Relaxed structures: Si0.40625Ge0.59375/Si0.53125Ge0.46875 on Si0.75Ge0.25(001)

Each layer is strained to the substrate's lattice, and an alloy is one quasirandom cell.

A superlattice of the two layers (Ge50Si46), relaxed in r2SCAN:
96
Lattice="7.7584 0 0 0 7.7584 0 0 0 33.4785" pbc="T T T"
Si 3.858 0.025 0.687
Ge 0 3.905 0.658
Si 3.88 3.852 0.667
Si 0.023 7.734 0.677
Si 1.94 7.755 2.036
Ge 5.821 0.017 2.063
Ge 1.967 3.88 2.069
Ge 5.793 3.857 2.085
Ge 1.933 1.9 3.463
Si 5.825 1.932 3.48
Ge 5.788 5.822 3.516
Ge 1.972 5.856 3.476
Ge 3.905 1.925 4.877
Ge 7.733 1.928 4.897
Ge 0.015 5.826 4.912
Si 3.865 5.831 4.911
Ge 0.028 3.874 6.341
Ge 3.852 3.898 6.297
Ge 3.882 7.737 6.329
Ge 7.755 0.001 6.371
Si 1.957 0.024 7.733
Si 1.954 3.852 7.737
Ge 5.807 3.909 7.744
Si 5.802 7.73 7.739
Si 1.974 1.935 9.099
Ge 5.786 1.905 9.126
Ge 1.97 5.822 9.102
Si 5.789 5.853 9.13
Ge 0.035 1.905 10.502
Si 3.848 1.932 10.516
Si 3.9 5.828 10.519
Ge 7.735 5.855 10.507
Si 3.885 3.878 11.843
Si 0.025 0 11.934
Si 3.855 0.002 11.873
Ge 7.751 3.88 11.909
Ge 5.799 0.028 13.281
Ge 1.988 3.891 13.275
Ge 5.768 3.85 13.307
Si 1.96 7.748 13.26
Ge 1.963 1.909 14.665
Si 5.791 1.932 14.711
Ge 5.772 5.826 14.726
Ge 1.984 5.852 14.702
Ge 3.891 1.926 16.147
Ge 7.742 1.936 16.066
Ge 0.006 5.823 16.105
Si 3.869 5.832 16.159
Ge 0.018 0.012 17.536
Ge 0.024 3.868 17.526
Si 3.853 3.905 17.501
Si 3.859 7.733 17.535
Si 1.964 0.001 18.917
Si 1.974 3.878 18.902
Ge 5.78 3.883 18.916
Ge 5.79 7.754 18.942
Si 1.979 1.945 20.254
Si 5.78 1.948 20.313
Si 1.928 5.813 20.252
Si 5.83 5.81 20.321
Ge 0.016 1.968 21.633
Si 0.019 5.791 21.632
Si 3.862 1.942 21.667
Ge 3.861 5.818 21.674
Si 3.848 0.03 23.036
Si 0.031 3.908 23.033
Si 3.849 3.851 23.037
Ge 0.031 7.728 23.032
Si 1.968 0.002 24.422
Ge 5.788 0.002 24.423
Si 1.943 3.88 24.399
Ge 5.816 3.88 24.397
Ge 1.922 1.947 25.802
Ge 1.982 5.814 25.8
Ge 5.838 1.948 25.863
Ge 5.775 5.813 25.861
Si 0.019 1.943 27.228
Ge 0.017 5.819 27.226
Ge 3.861 1.95 27.278
Si 3.859 5.81 27.274
Ge 0.035 0.031 28.637
Ge 0.033 3.85 28.644
Si 3.846 7.73 28.627
Si 3.848 3.909 28.654
Ge 5.786 0 30.019
Si 1.964 3.882 30.049
Ge 5.794 3.88 30.045
Si 1.973 7.757 30.034
Si 1.983 1.934 31.38
Si 5.779 1.929 31.421
Si 1.926 5.825 31.388
Si 5.837 5.831 31.419
Ge 0.011 1.907 32.746
Si 3.871 1.933 32.79
Ge 3.877 5.824 32.788
Si 0.007 5.851 32.755
